Relaxed structures from a DFT study of an O vacancy near the interface of amorphous Al2O3 on amorphous In3GaZn2O8

They can include metastable forms and reference structures, such as a clean host or a free molecule. Learned potentials proposed many of the starting structures, and made any amorphous part.

A periodic cell (Al52Ga10In30O157Zn20, charge +1, net moment 1 μB), relaxed in r2SCAN:
269
Lattice="11 0 0 0 11 0 0 0 26.1985" pbc="T T T"
O 7.485 9.46 0.176
O 0.286 10.054 0.205
In 8.244 3.525 0.443
O 5.478 7.177 0.53
In 2.548 3.733 0.649
Zn 3.566 0.333 0.75
Zn 6.83 0.189 0.764
O 9.212 5.207 1.008
Ga 5.711 5.313 1.077
In 3.415 7.46 1.077
In 9.324 9.086 1.089
O 5.964 3.25 1.229
O 1.244 7.763 1.189
O 3.832 5.218 1.402
In 0.091 6.009 1.468
O 9.17 2.233 1.731
Zn 0.037 2.411 1.685
O 3.241 9.662 1.693
O 3.261 2.032 1.889
Zn 1.297 9.709 1.973
O 1.023 3.99 2.279
O 5.811 0.106 2.409
O 9.437 7.488 2.423
O 0.845 0.771 2.578
O 8.826 10.504 2.581
O 6.517 5.712 2.745
Zn 8.452 5.737 2.739
In 5.294 2.102 2.828
O 3.89 7.268 3.132
Zn 4.1 5.204 3.426
Ga 10.292 0.07 3.54
Ga 2.321 1.532 3.475
In 4.267 9.453 3.538
Zn 8.843 2.727 3.559
O 0.555 6.506 3.635
O 0.229 9.434 3.657
O 7.134 1.958 3.944
O 9.427 4.506 4.021
Ga 10.186 7.739 4.141
O 3.579 0.394 4.244
O 4.701 3.546 4.205
O 6.135 8.926 4.191
In 7.251 10.697 4.159
In 0.639 4.431 4.342
Zn 2.297 7.131 4.308
O 10.028 1.506 4.608
In 6.425 6.905 4.604
O 2.643 5.297 4.835
O 1.765 2.575 4.885
O 8.541 7.139 5.031
O 2.95 8.732 5.215
Zn 1.177 9.488 5.397
In 6.31 2.881 5.642
O 8.856 10.165 5.569
O 6.851 4.998 5.684
O 10.852 8.094 5.919
Zn 4.312 0.49 6.043
O 6.345 0.482 5.992
In 8.956 4.994 6.083
In 3.148 3.899 6.202
O 0.103 4.842 6.326
O 5.14 6.924 6.274
In 9.163 1.042 6.489
Zn 1.183 1.593 6.536
O 4.508 2.368 6.606
O 8.13 2.951 6.753
In 8.892 8.419 6.873
O 1.188 10.662 6.876
Zn 0.389 6.566 7.09
In 3.883 8.261 7.133
Zn 5.866 5.482 7.328
O 10.616 1.994 7.522
O 4.296 10.302 7.613
O 2.123 2.849 7.739
O 9.365 6.429 7.673
O 1.791 7.762 7.881
O 7.161 8.734 7.99
In 6.433 10.756 8.01
O 4.177 4.713 8.075
Ga 0.937 9.473 8.231
O 8.364 0.547 8.397
In 3.999 2.54 8.699
O 10.18 9.154 8.799
O 5.953 1.713 8.91
In 7.788 2.775 8.861
O 6.834 4.824 8.921
In 0.379 3.031 9.104
O 4.374 8.03 9.248
Zn 8.64 5.602 9.272
O 9.447 3.857 9.729
Zn 2.284 7.502 9.831
In 6.563 8.16 9.921
O 1.813 9.652 9.855
In 3.95 10.11 9.871
O 3.252 1.08 9.997
In 4.819 5.206 10.053
In 9.271 0.08 10.192
O 6.075 10.208 10.204
O 10.853 1.357 10.398
O 1.816 3.746 10.41
O 8.507 7.205 10.428
Ga 10.163 8.053 10.351
O 0.533 6.904 10.636
Zn 1.492 0.443 10.665
O 4.63 3.249 10.717
Zn 5.96 1.636 10.912
O 7.959 1.683 10.889
O 3.205 6.307 11.07
O 6.022 6.484 11.163
O 9.863 9.516 11.531
Ga 2.998 2.755 11.562
In 9.246 2.961 11.871
In 1.423 5.312 11.868
O 3.748 9.527 12.003
Zn 7.879 6.397 12.162
O 2.113 1.292 12.323
In 4.497 7.47 12.304
O 10.823 4.044 12.49
O 5.32 1.218 12.672
O 7.992 4.553 12.669
O 6.268 8.558 12.681
O 2.898 4.082 12.848
Zn 5.545 10.335 12.75
O 10.024 1.401 13.301
Ga 9.942 8.959 13.306
O 8.724 7.559 13.524
Ga 0.845 1.441 13.6
In 2.475 9.479 13.638
O 0.645 8.377 13.737
O 3.412 7.545 14.015
O 0.95 5.655 14.08
Ga 5.902 2.018 14.188
Al 10.979 4.226 14.218
O 5.653 3.871 14.259
Al 7.459 4.204 14.303
Zn 3.825 4.487 14.373
O 7.707 2.42 14.477
In 7.157 8.534 14.58
O 1.316 10.946 14.572
O 6.358 10.471 14.663
O 0.947 2.864 14.753
O 9.419 9.924 14.827
Al 0.78 7.105 14.969
In 9.168 1.084 15.211
O 9.532 4.442 15.247
O 7.303 5.684 15.381
O 3.094 9.411 15.727
O 5.261 1.577 15.919
O 4.064 5.794 15.901
O 10.235 7.267 15.875
Al 3.659 7.662 15.852
O 5.644 7.703 15.945
Al 8.98 6.007 16
Al 6.153 0.07 16.284
O 3.028 3.554 16.266
O 1.944 6.929 16.256
Al 9.786 8.969 16.313
Al 1.837 10.54 16.255
Al 5.777 5.887 16.404
Al 1.255 2.651 16.508
O 8.104 8.458 16.64
O 10.416 2.055 16.729
Al 2.401 5.223 16.69
O 7.841 0.406 16.778
O 2.102 1.156 16.86
Al 4.573 2.908 16.906
O 0.308 9.734 16.947
O 0.683 4.343 17.028
O 5.749 4.222 17.226
Al 9.779 3.651 17.269
O 5.514 9.867 17.413
Al 6.552 8.295 17.502
O 8.898 5.242 17.605
O 8.045 2.933 17.786
O 3.881 7.772 17.884
O 6.618 6.45 17.994
Al 7.276 4.505 18.116
O 2.611 10.297 18.241
Al 7.93 1.273 18.306
O 4.24 2.091 18.407
Al 4.095 9.427 18.356
O 2.555 5.317 18.457
Al 2.589 1.186 18.672
Al 0.858 9.652 18.676
O 1.448 2.599 18.779
Al 1.064 4.397 19.01
Al 2.732 6.977 18.959
O 6.489 0.646 19.149
O 10.212 3.541 19.118
O 1.387 8.061 19.237
O 6.842 8.596 19.265
O 10.181 9.096 19.296
O 9.307 0.899 19.359
O 0.043 5.813 19.392
O 0.769 0.241 19.549
Al 10.867 1.885 19.452
Al 7.236 6.872 19.729
Al 5.113 1.63 19.899
O 7.509 4.821 19.873
Al 9.449 5.088 19.91
Al 10.715 7.459 19.941
O 8.954 6.872 20.126
O 4.521 9.418 20.172
Al 9.446 10.359 20.247
Al 6.371 10.052 20.264
O 3.401 0.999 20.358
O 3.461 6.749 20.553
O 6.012 2.889 20.876
O 1.731 4.347 20.917
O 5.954 6.472 20.932
O 7.945 10.228 21.088
O 0.353 1.946 21.23
Al 6.18 4.693 21.282
Al 0.877 0.265 21.427
O 5.592 0.445 21.372
Al 4.78 7.809 21.384
Al 3.839 10.643 21.44
O 2.115 10.004 21.542
O 9.863 4.669 21.599
Al 2.982 5.401 21.553
O 0.402 7.322 21.652
O 10.409 10.35 21.717
Al 1.29 3.095 22.087
O 4.397 4.47 22.108
O 6.067 8.863 22.073
Al 6.615 1.759 22.161
Al 1.66 8.45 22.329
Al 0.171 5.689 22.552
O 3.439 8.162 22.629
O 8.211 2.357 22.676
Al 7.499 9.607 22.687
O 7.169 4.845 22.831
O 2.694 2.387 22.979
Al 8.856 4.165 22.981
O 2.123 5.986 23.028
O 3.954 10.929 23.28
O 0.907 0.456 23.408
O 0.533 3.987 23.36
Al 10.384 10.061 23.449
O 7.092 0.167 23.544
Al 4.112 3.333 23.451
O 8.939 8.92 23.464
O 5.519 2.202 23.591
O 9.799 5.911 23.723
Al 2.554 0.808 23.846
O 0.705 8.868 23.846
Al 3.326 6.978 23.954
O 4.869 6.283 24.05
Al 5.42 0.371 24.164
Al 6.46 5.719 24.218
Al 8.502 1.555 24.269
Al 9.156 7.381 24.386
O 9.773 0.359 24.598
O 9.296 3.39 24.642
O 7.434 7.111 24.759
Al 0.029 3.82 25.02
O 4.004 3.4 25.234
O 2.598 7.758 25.319
Al 0.467 0.603 25.409
O 2.288 0.576 25.526
O 7.383 1.843 25.641
O 6.518 4.564 25.564
Al 0.89 8.387 25.64
Al 5.665 2.714 25.698
Al 6.42 8.236 25.727
O 5.124 0.858 25.838
O 10.16 7.77 25.769
O 0.432 2.32 25.912
O 0.997 4.95 25.969

A periodic cell (Al52Ga10In30O157Zn20, charge +2), relaxed in r2SCAN:
269
Lattice="11 0 0 0 11 0 0 0 26.1985" pbc="T T T"
Al 6.947 7.844 0.224
O 0.322 10.038 0.169
In 8.308 3.499 0.485
O 5.426 7.024 0.466
Zn 6.749 0.137 0.718
Zn 3.593 0.254 0.726
In 2.585 3.565 0.652
In 9.275 9.26 0.853
Ga 5.633 5.165 1.123
In 3.395 7.373 1.057
O 9.319 5.129 1.225
O 1.17 7.684 1.163
O 5.938 3.156 1.277
O 3.757 5.132 1.434
In 0.256 5.781 1.431
O 8.116 7.634 1.506
O 9.186 2.142 1.742
Zn 0.053 2.277 1.658
O 3.229 9.577 1.654
O 3.271 1.907 1.928
Zn 1.286 9.642 1.939
O 1.065 3.858 2.272
O 5.799 0 2.408
O 0.851 0.647 2.609
Zn 8.338 6.011 2.634
O 8.84 10.389 2.577
O 6.377 5.57 2.803
In 5.289 1.999 2.864
O 3.849 7.229 3.11
Zn 4.123 5.128 3.434
Ga 2.32 1.442 3.502
O 0.461 6.463 3.547
In 4.241 9.384 3.529
Ga 10.288 10.968 3.532
Zn 8.846 2.627 3.568
O 0.19 9.296 3.653
O 7.13 1.859 3.959
O 9.516 4.3 4.142
O 4.694 3.463 4.24
In 7.245 10.597 4.181
O 3.573 0.304 4.273
Zn 2.278 7.052 4.283
Ga 10.256 7.7 4.262
O 6.078 8.866 4.278
In 0.624 4.327 4.352
O 8.581 7.019 4.379
O 10.003 1.351 4.64
In 6.4 6.833 4.594
O 2.604 5.219 4.781
O 1.757 2.498 4.895
O 2.896 8.649 5.215
Zn 1.172 9.445 5.434
In 6.304 2.848 5.636
O 8.821 10.035 5.631
O 6.93 4.994 5.705
O 6.362 0.424 6.019
O 10.814 8.038 5.998
Zn 4.334 0.448 6.058
In 9.027 4.768 6.134
In 3.13 3.859 6.212
O 5.085 6.822 6.241
O 0.192 4.817 6.38
In 9.16 0.949 6.531
Zn 1.145 1.565 6.556
O 4.508 2.326 6.619
O 8.082 2.859 6.783
O 1.048 10.633 6.891
Zn 0.412 6.518 7.145
In 3.899 8.204 7.135
In 8.938 8.46 7.078
Zn 5.88 5.432 7.325
O 10.559 2.101 7.455
O 9.276 6.378 7.569
O 4.277 10.246 7.612
O 2.12 2.79 7.752
O 1.799 7.737 7.897
O 7.113 8.673 8.019
In 6.426 10.722 8.038
O 4.17 4.677 8.067
Ga 0.951 9.441 8.266
O 8.388 0.457 8.443
In 4.003 2.509 8.706
O 10.198 9.062 8.813
O 5.962 1.68 8.927
In 7.782 2.753 8.896
O 6.818 4.793 8.934
In 0.373 3.02 9.103
Zn 8.613 5.597 9.249
O 4.375 7.991 9.255
O 9.439 3.86 9.73
Zn 2.294 7.478 9.853
O 1.811 9.622 9.883
In 3.952 10.072 9.882
O 3.271 1.038 9.993
In 6.552 8.144 9.98
In 4.807 5.195 10.053
O 6.077 10.193 10.212
In 9.242 0.099 10.295
O 10.873 1.317 10.335
O 1.802 3.738 10.422
O 8.512 7.181 10.422
Ga 10.17 8.026 10.409
O 0.539 6.877 10.648
Zn 1.511 0.437 10.669
O 4.617 3.235 10.713
Zn 5.934 1.618 10.925
O 7.95 1.708 10.917
O 3.21 6.29 11.09
O 6.019 6.455 11.184
Ga 2.993 2.765 11.577
O 9.864 9.507 11.55
In 9.223 3 11.916
In 1.425 5.304 11.897
O 3.76 9.513 12.011
Zn 7.88 6.407 12.181
O 2.114 1.296 12.322
In 4.501 7.449 12.334
O 10.816 4.059 12.528
O 5.319 1.219 12.689
O 7.986 4.574 12.695
O 6.277 8.556 12.669
Zn 5.536 10.333 12.779
O 2.907 4.082 12.864
O 10.028 1.396 13.273
Ga 9.96 8.967 13.337
O 8.734 7.572 13.526
Ga 0.849 1.452 13.604
In 2.479 9.488 13.64
O 0.659 8.371 13.73
O 3.407 7.556 14.028
O 0.979 5.655 14.115
Ga 5.917 2.037 14.19
O 5.665 3.887 14.279
Al 7.469 4.225 14.335
Al 10.989 4.239 14.26
Zn 3.828 4.482 14.399
O 7.728 2.435 14.463
In 7.167 8.542 14.58
O 1.304 10.948 14.565
O 6.373 10.478 14.668
O 0.943 2.86 14.773
O 9.437 9.942 14.839
Al 0.801 7.117 14.985
In 9.191 1.101 15.209
O 9.53 4.465 15.273
O 7.312 5.712 15.399
O 3.101 9.435 15.723
O 5.287 1.601 15.923
O 4.07 5.82 15.908
O 10.252 7.293 15.879
Al 3.668 7.69 15.864
O 5.65 7.733 15.939
Al 8.987 6.046 16.024
Al 1.84 10.557 16.249
Al 6.178 0.096 16.287
O 3.043 3.574 16.263
O 1.957 6.959 16.281
Al 9.801 8.992 16.33
Al 5.779 5.918 16.414
Al 1.266 2.66 16.541
O 8.118 8.464 16.635
O 10.414 2.072 16.736
Al 2.41 5.242 16.692
O 7.868 0.429 16.78
O 2.128 1.163 16.851
Al 4.59 2.933 16.906
O 0.692 4.372 17.015
O 0.32 9.764 16.963
O 5.757 4.253 17.235
Al 9.788 3.679 17.268
O 5.532 9.901 17.42
Al 6.561 8.322 17.494
O 8.914 5.28 17.63
O 8.058 2.975 17.784
O 3.902 7.813 17.879
O 6.62 6.494 17.996
Al 7.282 4.544 18.121
Al 7.976 1.315 18.298
O 2.639 10.326 18.268
O 4.251 2.119 18.406
Al 4.12 9.459 18.372
O 2.567 5.344 18.46
Al 2.604 1.204 18.676
O 1.453 2.616 18.725
Al 0.871 9.694 18.695
Al 2.729 7.019 18.924
Al 1.062 4.421 19.002
O 6.511 0.708 19.123
O 10.234 3.568 19.113
O 1.39 8.095 19.228
O 6.867 8.655 19.248
O 10.201 9.142 19.328
O 9.319 0.927 19.396
O 0.057 5.855 19.382
Al 10.896 1.907 19.476
O 0.804 0.265 19.581
Al 7.263 6.935 19.726
Al 5.134 1.706 19.9
O 7.514 4.898 19.866
Al 9.455 5.139 19.877
Al 10.742 7.496 19.954
O 8.979 6.929 20.12
O 4.589 9.478 20.198
Al 6.414 10.164 20.167
Al 9.46 10.386 20.29
O 3.426 1.062 20.379
O 3.46 6.835 20.526
O 6.096 2.951 20.818
O 1.712 4.352 20.851
O 5.995 6.569 20.95
O 7.933 10.183 21.101
O 0.424 1.975 21.221
Al 6.197 4.768 21.257
O 5.654 0.521 21.373
Al 2.994 5.403 21.417
Al 4.787 7.857 21.404
Al 0.935 0.292 21.493
Al 3.89 10.719 21.451
O 9.83 4.716 21.563
O 2.189 9.997 21.564
O 0.451 7.337 21.68
O 10.44 10.39 21.758
O 4.439 4.517 21.904
Al 6.657 1.889 22.135
Al 1.36 3.123 22.085
O 5.955 8.872 22.303
Al 1.726 8.466 22.358
Al 0.167 5.661 22.505
O 8.267 2.386 22.69
O 3.463 8.007 22.735
Al 7.433 9.615 22.709
O 7.155 4.865 22.866
O 2.804 2.647 23.049
Al 8.887 4.195 22.995
O 2.122 5.81 22.968
O 3.985 0.057 23.264
O 0.43 3.931 23.303
O 1.059 0.635 23.38
O 8.872 8.834 23.406
Al 10.291 9.928 23.428
Al 4.204 3.703 23.542
O 7.122 0.206 23.552
O 5.579 2.358 23.593
O 9.799 5.878 23.707
O 0.744 8.936 23.844
Al 2.676 1.058 23.878
Al 3.28 6.734 23.965
Al 5.458 0.544 24.073
O 4.661 5.642 24.136
Al 8.51 1.516 24.264
Al 6.424 5.644 24.311
Al 9.091 7.314 24.351
O 9.814 0.292 24.531
O 9.293 3.393 24.7
O 7.416 7.003 24.861
Al 0.053 3.719 24.979
Al 0.548 0.552 25.275
O 4.033 3.283 25.326
O 2.557 7.581 25.304
O 2.352 0.605 25.519
Al 0.877 8.331 25.606
O 7.418 1.815 25.667
Al 5.71 2.666 25.733
O 6.571 4.493 25.657
O 10.14 7.814 25.662
O 5.148 0.805 25.787
O 0.423 2.232 25.892
O 1.068 4.819 25.915
O 7.361 9.542 26.076

A periodic cell (Al52Ga10In30O157Zn20, charge +2), relaxed in r2SCAN:
269
Lattice="11 0 0 0 11 0 0 0 26.1985" pbc="T T T"
Al 6.887 7.907 0.071
O 0.328 10.026 0.168
O 5.361 7.121 0.378
In 8.25 3.485 0.471
Zn 3.649 0.121 0.716
Zn 6.844 0.106 0.693
In 2.615 3.449 0.651
In 9.281 9.275 0.773
O 5.801 3.027 0.934
Ga 5.63 5.22 1.011
In 3.358 7.351 1.073
O 1.123 7.654 1.159
O 3.776 5.088 1.322
O 9.36 5.067 1.311
O 8.053 7.684 1.335
In 0.298 5.708 1.43
Zn 0.049 2.211 1.621
O 3.219 9.502 1.699
O 9.177 2.171 1.755
O 3.307 1.783 1.912
Zn 1.281 9.63 1.942
O 1.105 3.778 2.245
O 5.832 10.932 2.338
Zn 8.264 6.13 2.451
O 8.847 10.353 2.534
O 0.842 0.611 2.601
In 5.426 1.962 2.663
O 6.352 5.529 2.724
O 3.86 7.163 3.097
Zn 4.231 5.027 3.366
Ga 2.358 1.379 3.494
Ga 10.294 10.906 3.509
Zn 8.923 2.585 3.614
O 0.524 6.378 3.557
In 4.215 9.282 3.582
O 0.198 9.241 3.667
O 7.199 1.78 3.923
O 4.812 3.321 4.033
O 8.582 7.048 4.19
Ga 10.294 7.609 4.221
In 7.22 10.543 4.176
O 3.437 0.134 4.337
In 0.755 4.282 4.322
Zn 2.348 6.925 4.324
O 6.082 8.783 4.275
O 9.685 4.14 4.395
In 6.469 6.739 4.624
O 10.038 1.233 4.689
O 2.779 5.093 4.689
O 1.761 2.434 4.881
O 2.847 8.546 5.263
In 6.213 2.796 5.544
Zn 1.158 9.422 5.459
O 7.011 4.914 5.732
O 8.725 9.991 5.695
O 6.231 0.386 5.972
O 10.782 7.955 5.981
Zn 4.237 0.498 6.066
O 5.098 6.754 6.246
In 9.159 4.373 6.356
Zn 1.002 1.584 6.477
In 2.842 3.982 6.455
O 0.775 4.796 6.468
In 9.169 0.886 6.57
O 4.376 2.419 6.569
O 7.887 2.67 6.824
O 0.79 10.65 6.885
In 8.952 8.338 7.044
In 3.909 8.157 7.13
O 10.398 2.497 7.243
Zn 0.473 6.505 7.154
Zn 5.858 5.32 7.295
O 9.4 6.143 7.552
O 4.243 10.218 7.617
O 2.039 2.537 7.865
O 1.803 7.78 7.912
O 7.12 8.582 7.944
In 6.433 10.66 7.964
O 4.094 4.66 8.123
Ga 0.905 9.458 8.281
O 8.389 0.43 8.476
In 3.994 2.438 8.688
O 10.176 8.946 8.786
O 5.916 1.588 8.938
In 7.696 2.694 8.938
O 6.781 4.752 8.947
In 0.32 2.977 9.104
O 4.387 7.929 9.241
Zn 8.595 5.529 9.261
O 9.378 3.777 9.786
Zn 2.249 7.481 9.862
In 6.537 8.069 9.892
O 1.818 9.607 9.875
In 3.976 10.025 9.859
O 3.355 1 10.081
O 10.904 1.133 10.061
In 4.757 5.201 10.07
O 6.115 10.112 10.152
In 9.177 0.096 10.369
O 1.73 3.731 10.443
O 8.486 7.129 10.404
Ga 10.134 7.994 10.408
Zn 1.549 0.422 10.65
O 4.588 3.233 10.703
O 0.508 6.863 10.681
Zn 5.838 1.566 10.931
O 7.892 1.691 10.978
O 3.17 6.304 11.11
O 5.986 6.462 11.195
Ga 2.964 2.776 11.566
O 9.827 9.48 11.552
In 1.383 5.295 11.913
In 9.111 3.048 11.989
O 3.76 9.526 12.011
Zn 7.823 6.468 12.203
O 2.048 1.324 12.301
In 4.477 7.463 12.342
O 10.754 4.069 12.577
O 5.301 1.216 12.73
O 7.93 4.64 12.744
O 6.248 8.553 12.74
Zn 5.513 10.33 12.839
O 2.885 4.081 12.87
O 10.001 1.389 13.241
Ga 9.952 8.977 13.349
Ga 0.818 1.488 13.608
O 8.725 7.591 13.552
In 2.467 9.521 13.637
O 0.656 8.396 13.735
O 3.385 7.593 14.042
O 0.976 5.67 14.137
Ga 5.917 2.058 14.21
O 5.643 3.905 14.324
Al 10.965 4.272 14.305
Al 7.433 4.275 14.383
Zn 3.8 4.493 14.411
O 7.736 2.48 14.452
In 7.171 8.578 14.611
O 1.291 10.982 14.565
O 6.381 10.519 14.715
O 0.904 2.874 14.802
O 9.443 9.97 14.853
Al 0.809 7.146 14.991
In 9.194 1.134 15.211
O 9.514 4.518 15.333
O 7.294 5.758 15.446
O 3.096 9.482 15.729
O 4.061 5.864 15.912
O 10.266 7.333 15.892
Al 3.659 7.737 15.872
O 5.302 1.65 15.956
O 5.64 7.786 15.966
Al 8.97 6.121 16.065
Al 1.831 10.597 16.244
Al 6.187 0.151 16.331
O 3.037 3.612 16.271
O 1.956 7.006 16.298
Al 9.82 9.028 16.346
Al 5.756 5.972 16.448
Al 1.258 2.693 16.58
O 8.134 8.47 16.647
Al 2.405 5.285 16.701
O 7.891 0.479 16.794
O 10.389 2.118 16.765
O 2.125 1.188 16.87
Al 4.592 2.988 16.927
O 0.691 4.425 17.015
O 0.332 9.807 16.992
Al 9.782 3.751 17.274
O 5.744 4.318 17.269
Al 6.563 8.365 17.501
O 5.536 9.958 17.469
O 8.909 5.361 17.68
O 8.053 3.064 17.797
O 3.912 7.858 17.901
O 6.599 6.559 18.039
Al 7.266 4.629 18.154
Al 8.019 1.402 18.291
O 2.679 10.369 18.327
O 4.256 2.193 18.433
Al 4.14 9.486 18.43
O 2.575 5.392 18.469
Al 2.61 1.251 18.698
O 1.454 2.672 18.704
Al 0.897 9.756 18.732
Al 2.732 7.066 18.934
Al 1.063 4.475 19.017
O 6.531 0.826 19.082
O 10.236 3.627 19.116
O 1.405 8.146 19.246
O 6.891 8.743 19.228
O 9.322 0.977 19.423
O 0.068 5.919 19.385
O 10.232 9.204 19.376
Al 10.906 1.96 19.488
O 0.833 0.332 19.596
Al 7.279 7.039 19.768
Al 5.158 1.807 19.937
O 7.466 5.007 19.903
Al 9.468 5.208 19.881
Al 10.766 7.554 19.985
O 8.997 6.995 20.137
Al 6.454 10.304 20.074
O 4.668 9.488 20.321
Al 9.493 10.449 20.33
O 3.435 1.13 20.38
O 3.48 6.91 20.537
O 1.713 4.416 20.839
O 6.099 3.002 20.918
O 6.094 6.808 21.117
O 7.922 10.126 21.076
O 0.427 2.042 21.211
O 5.687 0.559 21.329
Al 6.245 4.841 21.313
Al 2.998 5.461 21.406
Al 4.744 7.935 21.473
Al 3.886 10.83 21.472
Al 0.996 0.388 21.575
O 9.842 4.759 21.559
O 2.214 10.029 21.573
O 0.475 7.383 21.713
O 10.47 10.498 21.801
O 4.503 4.706 21.887
Al 1.395 3.158 22.079
Al 6.62 1.902 22.288
Al 1.761 8.51 22.391
Al 0.182 5.674 22.519
O 8.3 2.421 22.695
Al 7.525 9.677 22.721
O 3.494 8 22.807
O 2.921 2.765 22.867
O 7.207 4.927 22.885
O 5.857 9.154 22.914
Al 8.921 4.193 23.004
O 2.131 5.83 22.966
O 4.026 0.19 23.23
O 0.448 3.944 23.302
O 8.93 8.821 23.323
O 1.244 0.854 23.389
Al 10.313 9.914 23.43
O 7.162 0.293 23.486
Al 4.267 3.765 23.489
O 5.7 2.659 23.671
O 9.808 5.867 23.718
O 0.801 9.024 23.857
Al 2.896 1.327 24.037
Al 3.278 6.68 24.018
Al 5.499 10.624 23.996
Al 8.563 1.52 24.25
O 4.636 5.509 24.261
Al 6.454 5.65 24.331
Al 9.074 7.311 24.303
O 9.894 0.296 24.494
O 9.336 3.36 24.73
O 7.357 7.124 24.697
Al 0.098 3.678 24.983
Al 0.669 0.519 25.208
O 3.81 2.814 25.172
O 2.532 7.561 25.309
O 2.426 0.435 25.506
Al 5.624 2.24 25.485
O 5.217 0.416 25.597
O 10.134 7.845 25.581
Al 0.874 8.337 25.614
O 7.456 1.728 25.656
O 6.811 4.802 25.812
O 0.54 2.192 25.879
O 1.116 4.781 25.909
O 7.38 9.577 25.886
